Relaxed structures: P63/mmc Ti3SiC2(0001) on Pnma BaCO3(100)

6 cells of Ti3SiC2(0001) on 1 of BaCO3(100), with [1-100] along [010]; the film is strained by +0.2% and −3.0% in the plane and +0.9% along its normal. The learned potential PET-MAD placed the film on the substrate, for up to three pairs of terminations. DFT then relaxed up to 6 Å on each side of the interface, with the rest of the substrate held and the rest of the film rigid, and the same atoms of each slab alone.

The interface (12 Ba, 36 C, 36 O, 12 Si and 36 Ti atoms), relaxed in r2SCAN+rVV10:
132
Lattice="5.3228 0 0 0 8.9186 0 0 0 50.4" pbc="T T F"
O 0.221 1.583 7.299
O 2.446 1.579 7.324
C 1.335 2.238 7.281
O 1.337 3.523 7.295
Ba 3.994 3.58 8.146
Ba 1.326 8.274 8.247
O 2.872 6.088 9.115
O 5.106 6.087 9.126
C 3.989 6.724 9.143
O 3.99 8.019 9.134
C 1.332 2.182 10.332
O 0.215 2.82 10.335
O 2.448 2.82 10.34
O 1.331 0.887 10.378
Ba 1.333 5.201 11.257
Ba 3.991 0.742 11.36
O 3.992 5.343 12.311
C 3.992 6.636 12.36
O 2.871 7.284 12.361
O 5.113 7.284 12.361
O 0.21 1.635 13.417
O 2.452 1.635 13.417
C 1.331 2.283 13.418
O 1.331 3.576 13.467
Ba 1.331 8.171 14.431
Ba 3.992 3.711 14.482
O 3.992 8.036 15.447
O 2.871 6.094 15.496
O 5.113 6.094 15.496
C 3.992 6.742 15.496
O 1.331 0.883 16.603
C 1.331 2.176 16.554
O 0.21 2.825 16.553
O 2.452 2.825 16.553
Ba 3.992 0.748 17.618
Ba 1.331 5.207 17.567
O 3.992 5.343 18.582
C 3.992 6.636 18.631
O 2.871 7.284 18.632
O 5.113 7.284 18.632
O 0.21 1.635 19.689
O 2.452 1.635 19.689
C 1.331 2.283 19.689
O 1.331 3.569 19.737
Ba 1.333 8.166 20.713
Ba 3.996 3.714 20.763
O 3.997 8.024 21.736
O 2.878 6.094 21.833
O 5.112 6.092 21.836
C 3.997 6.738 21.82
C 1.341 2.18 22.825
O 0.237 2.842 22.815
O 2.468 2.806 22.824
O 1.322 0.89 22.874
Ba 3.998 0.77 23.874
Ba 1.356 5.184 23.898
O 3.728 5.338 25.286
O 5.316 7.039 25.33
O 3.058 7.557 25.261
C 4.015 6.645 25.661
Ti 3.086 5.132 27.207
Ti 3.105 8.063 27.223
Ti 0.36 0.705 27.31
Ti 3.054 2.122 27.32
Ti 0.432 3.599 27.306
Ti 0.355 6.589 27.262
C 2.154 0.649 28.326
C 2.168 3.624 28.349
C 4.825 5.098 28.34
C 2.171 6.601 28.306
C 4.839 8.084 28.347
C 4.824 2.142 28.381
Ti 1.286 8.073 29.646
Ti 3.937 0.647 29.679
Ti 1.285 2.134 29.686
Ti 3.936 3.631 29.667
Ti 1.286 5.109 29.668
Ti 3.935 6.595 29.667
C 0.391 0.645 30.943
C 3.055 2.134 30.946
C 0.392 3.626 30.943
C 3.049 5.111 30.934
C 0.391 6.593 30.932
C 3.05 8.079 30.933
Ti 2.16 0.648 32.057
Ti 4.821 2.135 32.057
Ti 2.16 3.621 32.057
Ti 4.821 5.108 32.057
Ti 2.16 6.594 32.057
Ti 4.821 8.081 32.057
Si 3.922 0.647 34.098
Si 1.26 2.133 34.098
Si 3.922 3.62 34.098
Si 1.26 5.106 34.098
Si 3.922 6.592 34.098
Si 1.26 8.079 34.098
Ti 2.165 0.644 36.139
Ti 4.826 2.131 36.139
Ti 2.165 3.617 36.139
Ti 4.826 5.104 36.139
Ti 2.165 6.59 36.139
Ti 4.826 8.077 36.139
C 0.395 0.644 37.262
C 3.056 2.13 37.262
C 0.395 3.617 37.262
C 3.056 5.103 37.262
C 0.395 6.59 37.262
C 3.056 8.076 37.262
Ti 3.945 0.645 38.557
Ti 1.284 2.132 38.557
Ti 3.945 3.618 38.557
Ti 1.284 5.105 38.557
Ti 3.945 6.591 38.557
Ti 1.284 8.078 38.557
C 2.174 0.643 39.843
C 4.836 2.13 39.843
C 2.174 3.616 39.843
C 4.836 5.103 39.843
C 2.174 6.589 39.843
C 4.836 8.075 39.843
Ti 0.405 0.645 40.977
Ti 3.067 2.131 40.977
Ti 0.405 3.618 40.977
Ti 3.067 5.104 40.977
Ti 0.405 6.59 40.977
Ti 3.067 8.077 40.977
Si 3.973 0.653 43.095
Si 1.312 2.14 43.095
Si 3.973 3.626 43.095
Si 1.312 5.113 43.095
Si 3.973 6.599 43.095
Si 1.312 8.086 43.095

The slab of Pnma BaCO3(100) alone (12 Ba, 12 C and 36 O atoms), relaxed in r2SCAN+rVV10:
60
Lattice="5.3228 0 0 0 8.9186 0 0 0 30.72" pbc="T T F"
O 0.221 1.583 6.63
C 1.335 2.238 6.612
O 1.337 3.523 6.626
O 2.446 1.579 6.655
Ba 3.994 3.58 7.478
Ba 1.326 8.274 7.578
O 2.872 6.088 8.446
O 5.106 6.087 8.457
C 3.989 6.724 8.475
O 3.99 8.019 8.465
O 1.331 0.887 9.709
C 1.332 2.182 9.663
O 0.215 2.82 9.666
O 2.448 2.82 9.671
Ba 1.333 5.201 10.589
Ba 3.991 0.742 10.691
O 3.992 5.343 11.642
C 3.992 6.636 11.691
O 2.871 7.284 11.692
O 5.113 7.284 11.692
O 0.21 1.635 12.748
O 2.452 1.635 12.748
C 1.331 2.283 12.749
O 1.331 3.576 12.798
Ba 3.992 3.711 13.814
Ba 1.331 8.171 13.762
O 2.871 6.094 14.828
O 5.113 6.094 14.828
C 3.992 6.742 14.827
O 3.992 8.036 14.778
O 1.331 0.883 15.934
C 1.331 2.176 15.885
O 0.21 2.825 15.884
O 2.452 2.825 15.884
Ba 3.992 0.748 16.949
Ba 1.331 5.207 16.898
O 3.992 5.343 17.913
C 3.992 6.636 17.962
O 2.871 7.284 17.963
O 5.113 7.284 17.963
O 0.21 1.635 19.02
O 2.452 1.635 19.02
C 1.331 2.283 19.02
O 1.331 3.568 19.082
Ba 1.331 8.175 20.017
Ba 3.992 3.714 20.127
O 2.875 6.103 21.047
O 5.109 6.103 21.047
C 3.992 6.742 21.049
O 3.992 8.037 20.996
O 1.33 0.901 22.232
C 1.33 2.197 22.226
O 0.212 2.834 22.252
O 2.448 2.834 22.251
Ba 3.992 0.645 23.131
Ba 1.331 5.339 23.227
O 3.993 5.398 24.085
C 3.993 6.684 24.088
O 2.878 7.342 24.056
O 5.107 7.342 24.056

The strained slab of P63/mmc Ti3SiC2(0001) alone (24 C, 12 Si and 36 Ti atoms), relaxed in r2SCAN+rVV10:
72
Lattice="5.3228 0 0 0 8.9186 0 0 0 30.24" pbc="T T F"
Ti 0.413 0.648 7.232
Ti 3.074 2.135 7.232
Ti 0.413 3.621 7.232
Ti 3.074 5.107 7.232
Ti 0.413 6.594 7.232
Ti 3.074 8.08 7.232
C 2.182 0.648 8.286
C 4.843 2.135 8.286
C 2.181 3.621 8.286
C 4.843 5.107 8.286
C 2.182 6.594 8.286
C 4.843 8.08 8.286
Ti 3.956 0.648 9.617
Ti 1.295 2.135 9.617
Ti 3.956 3.621 9.617
Ti 1.295 5.107 9.617
Ti 3.956 6.594 9.617
Ti 1.295 8.08 9.617
C 0.405 0.648 10.89
C 3.067 2.135 10.89
C 0.405 3.621 10.89
C 3.067 5.107 10.89
C 0.405 6.594 10.89
C 3.067 8.08 10.89
Ti 2.173 0.648 12.002
Ti 4.835 2.135 12.002
Ti 2.173 3.621 12.002
Ti 4.835 5.107 12.002
Ti 2.173 6.594 12.002
Ti 4.835 8.08 12.002
Si 3.935 0.647 14.044
Si 1.274 2.133 14.044
Si 3.935 3.62 14.044
Si 1.274 5.106 14.044
Si 3.935 6.592 14.044
Si 1.274 8.079 14.044
Ti 2.178 0.644 16.085
Ti 4.84 2.131 16.085
Ti 2.178 3.617 16.085
Ti 4.84 5.104 16.085
Ti 2.178 6.59 16.085
Ti 4.84 8.077 16.085
C 0.408 0.644 17.207
C 3.069 2.13 17.207
C 0.408 3.617 17.207
C 3.069 5.103 17.207
C 0.408 6.59 17.207
C 3.069 8.076 17.207
Ti 3.959 0.645 18.503
Ti 1.297 2.132 18.503
Ti 3.959 3.618 18.503
Ti 1.297 5.105 18.503
Ti 3.959 6.591 18.503
Ti 1.297 8.078 18.503
C 2.188 0.643 19.788
C 4.849 2.13 19.788
C 2.188 3.616 19.788
C 4.849 5.102 19.788
C 2.188 6.589 19.788
C 4.849 8.075 19.788
Ti 0.419 0.645 20.922
Ti 3.08 2.131 20.922
Ti 0.419 3.617 20.922
Ti 3.08 5.104 20.922
Ti 0.419 6.59 20.922
Ti 3.08 8.077 20.922
Si 3.987 0.653 23.04
Si 1.325 2.14 23.04
Si 3.987 3.626 23.04
Si 1.325 5.113 23.04
Si 3.987 6.599 23.04
Si 1.325 8.086 23.04

The interface (12 Ba, 36 C, 36 O, 12 Si and 36 Ti atoms), relaxed in r2SCAN+rVV10:
132
Lattice="5.3228 0 0 0 8.9186 0 0 0 50.4" pbc="T T F"
O 0.221 1.583 7.428
C 1.335 2.238 7.41
O 1.337 3.523 7.423
O 2.446 1.579 7.453
Ba 3.994 3.58 8.275
Ba 1.326 8.274 8.376
O 2.872 6.088 9.244
O 5.106 6.087 9.255
C 3.989 6.724 9.273
O 3.99 8.019 9.263
O 1.331 0.887 10.507
C 1.332 2.182 10.461
O 0.215 2.82 10.464
O 2.448 2.82 10.469
Ba 1.333 5.201 11.386
Ba 3.991 0.742 11.489
O 3.992 5.343 12.44
C 3.992 6.636 12.489
O 2.871 7.284 12.49
O 5.113 7.284 12.49
O 0.21 1.635 13.546
O 2.452 1.635 13.546
C 1.331 2.283 13.547
O 1.331 3.576 13.596
Ba 3.992 3.711 14.611
Ba 1.331 8.171 14.56
O 2.871 6.094 15.625
O 5.113 6.094 15.625
C 3.992 6.742 15.625
O 3.992 8.036 15.576
O 1.331 0.883 16.732
C 1.331 2.176 16.683
O 0.21 2.825 16.682
O 2.452 2.825 16.682
Ba 3.992 0.748 17.747
Ba 1.331 5.207 17.696
O 3.992 5.343 18.711
C 3.992 6.636 18.76
O 2.871 7.284 18.761
O 5.113 7.284 18.761
O 0.21 1.635 19.817
O 2.452 1.635 19.817
C 1.331 2.283 19.818
O 1.331 3.569 19.873
Ba 1.32 8.161 20.835
Ba 3.986 3.704 20.885
O 5.084 6.077 21.81
O 2.844 6.092 21.861
C 3.97 6.724 21.87
O 3.975 8.016 21.891
O 0.235 2.726 22.941
C 1.362 2.093 22.982
O 2.465 2.753 22.958
O 1.374 0.809 23.091
Ba 1.259 5.081 23.958
Ba 4.047 0.746 24.051
O 3.872 5.308 24.454
O 5.004 7.198 24.765
C 3.986 6.47 24.905
O 2.888 6.995 25.519
Si 0.195 1.681 27.118
Si 2.695 7.772 27.09
Si 2.774 1.366 27.172
Si 5.237 4.091 27.214
Si 2.899 3.911 27.335
Si 0.393 8.226 27.294
Ti 4.011 2.464 29.329
Ti 3.999 5.396 29.283
Ti 1.355 6.925 29.317
Ti 4.033 8.43 29.263
Ti 1.345 0.955 29.388
Ti 1.361 3.927 29.369
C 2.247 5.426 30.422
C 4.893 6.916 30.391
C 2.239 8.387 30.435
C 4.894 0.971 30.456
C 2.236 2.447 30.469
C 4.891 3.953 30.453
Ti 3.13 0.961 31.732
Ti 0.458 2.455 31.744
Ti 3.127 3.942 31.735
Ti 0.457 5.434 31.722
Ti 3.133 6.911 31.711
Ti 0.457 8.39 31.733
C 1.352 0.966 33.01
C 4.013 2.452 33.01
C 1.352 3.939 33.01
C 4.013 5.425 33.01
C 1.352 6.912 33.01
C 4.013 8.398 33.01
Ti 4.904 0.966 34.132
Ti 2.243 2.453 34.132
Ti 4.904 3.939 34.132
Ti 2.243 5.426 34.132
Ti 4.904 6.912 34.132
Ti 2.243 8.399 34.132
Si 3.145 0.969 36.173
Si 0.484 2.455 36.173
Si 3.145 3.942 36.173
Si 0.484 5.428 36.173
Si 3.145 6.915 36.173
Si 0.484 8.401 36.173
Ti 4.901 0.972 38.216
Ti 2.239 2.458 38.216
Ti 4.901 3.944 38.216
Ti 2.239 5.431 38.216
Ti 4.901 6.917 38.216
Ti 2.239 8.404 38.216
C 1.347 0.97 39.329
C 4.008 2.456 39.329
C 1.347 3.943 39.329
C 4.008 5.429 39.329
C 1.347 6.916 39.329
C 4.008 8.402 39.329
Ti 3.117 0.97 40.617
Ti 0.455 2.457 40.617
Ti 3.117 3.943 40.617
Ti 0.455 5.43 40.617
Ti 3.117 6.916 40.617
Ti 0.455 8.402 40.617
C 4.886 0.969 41.937
C 2.225 2.455 41.937
C 4.886 3.942 41.937
C 2.225 5.428 41.937
C 4.886 6.915 41.937
C 2.225 8.401 41.937
Ti 1.327 0.969 43.017
Ti 3.989 2.455 43.017
Ti 1.327 3.942 43.017
Ti 3.989 5.428 43.017
Ti 1.327 6.914 43.017
Ti 3.989 8.401 43.017

The strained slab of P63/mmc Ti3SiC2(0001) alone (24 C, 12 Si and 36 Ti atoms), relaxed in r2SCAN+rVV10:
72
Lattice="5.3228 0 0 0 8.9186 0 0 0 30.24" pbc="T T F"
Si 2.8 1.558 7.081
Si 5.287 1.633 7.079
Si 5.183 4.038 7.246
Si 2.524 8.066 7.249
Si 2.838 3.984 7.294
Si 0.191 8.146 7.3
Ti 1.306 0.893 9.35
Ti 3.966 5.348 9.321
Ti 1.303 6.889 9.333
Ti 3.968 2.421 9.373
Ti 1.315 3.876 9.377
Ti 3.979 8.368 9.364
C 2.199 5.375 10.44
C 4.853 6.862 10.444
C 4.858 0.926 10.48
C 2.192 2.389 10.476
C 4.849 3.902 10.483
C 2.189 8.341 10.479
Ti 0.419 5.383 11.748
Ti 3.083 6.857 11.747
Ti 3.082 0.914 11.765
Ti 0.422 2.402 11.765
Ti 3.081 3.892 11.762
Ti 0.418 8.346 11.758
C 1.309 0.916 13.038
C 3.971 2.402 13.038
C 1.309 3.889 13.038
C 3.971 5.375 13.038
C 1.309 6.862 13.038
C 3.971 8.348 13.038
Ti 4.862 0.916 14.16
Ti 2.2 2.403 14.16
Ti 4.862 3.889 14.16
Ti 2.2 5.376 14.16
Ti 4.862 6.862 14.16
Ti 2.2 8.349 14.16
Si 3.103 0.919 16.202
Si 0.441 2.405 16.202
Si 3.103 3.892 16.202
Si 0.441 5.378 16.202
Si 3.103 6.865 16.202
Si 0.441 8.351 16.202
Ti 4.858 0.922 18.244
Ti 2.197 2.408 18.244
Ti 4.858 3.894 18.244
Ti 2.197 5.381 18.244
Ti 4.858 6.867 18.244
Ti 2.197 8.354 18.244
C 1.304 0.92 19.358
C 3.966 2.406 19.358
C 1.304 3.893 19.358
C 3.966 5.379 19.358
C 1.304 6.866 19.358
C 3.966 8.352 19.358
Ti 3.074 0.92 20.645
Ti 0.413 2.407 20.645
Ti 3.074 3.893 20.645
Ti 0.413 5.38 20.645
Ti 3.074 6.866 20.645
Ti 0.413 8.353 20.645
C 4.843 0.919 21.965
C 2.182 2.405 21.965
C 4.843 3.892 21.965
C 2.182 5.378 21.965
C 4.843 6.865 21.965
C 2.182 8.351 21.965
Ti 1.285 0.919 23.046
Ti 3.946 2.405 23.046
Ti 1.285 3.892 23.046
Ti 3.946 5.378 23.046
Ti 1.285 6.864 23.046
Ti 3.946 8.351 23.046
